Relaxed crystal structures

YGeO (P4/nmm), relaxed in r2SCAN:
{"group": "P4/nmm", "origin": 2, "cell": {"a": 3.88, "c": 7.374}, "sites": [["Y", "2c", 0.25, 0.25, 0.3521], ["Ge", "2a", 0.75, 0.25, 0], ["O", "2b", 0.75, 0.25, 0.5]]}

YSiO (P4/nmm), relaxed in r2SCAN:
{"group": "P4/nmm", "origin": 2, "cell": {"a": 3.811, "c": 7.392}, "sites": [["Y", "2c", 0.25, 0.25, 0.3486], ["Si", "2a", 0.75, 0.25, 0], ["O", "2b", 0.75, 0.25, 0.5]]}

ScSiO (P4/nmm), relaxed in r2SCAN:
{"group": "P4/nmm", "origin": 2, "cell": {"a": 3.626, "c": 6.822}, "sites": [["Sc", "2c", 0.25, 0.25, 0.3549], ["Si", "2a", 0.75, 0.25, 0], ["O", "2b", 0.75, 0.25, 0.5]]}

ScSnO (P4/nmm), relaxed in r2SCAN:
{"group": "P4/nmm", "origin": 2, "cell": {"a": 3.955, "c": 6.959}, "sites": [["Sc", "2c", 0.25, 0.25, 0.3774], ["Sn", "2a", 0.75, 0.25, 0], ["O", "2b", 0.75, 0.25, 0.5]]}

YSiO (P4/nmm), relaxed in PBEsol:
{"group": "P4/nmm", "origin": 2, "cell": {"a": 3.782, "c": 7.32}, "sites": [["Y", "2c", 0.25, 0.25, 0.3479], ["Si", "2a", 0.75, 0.25, 0], ["O", "2b", 0.75, 0.25, 0.5]]}
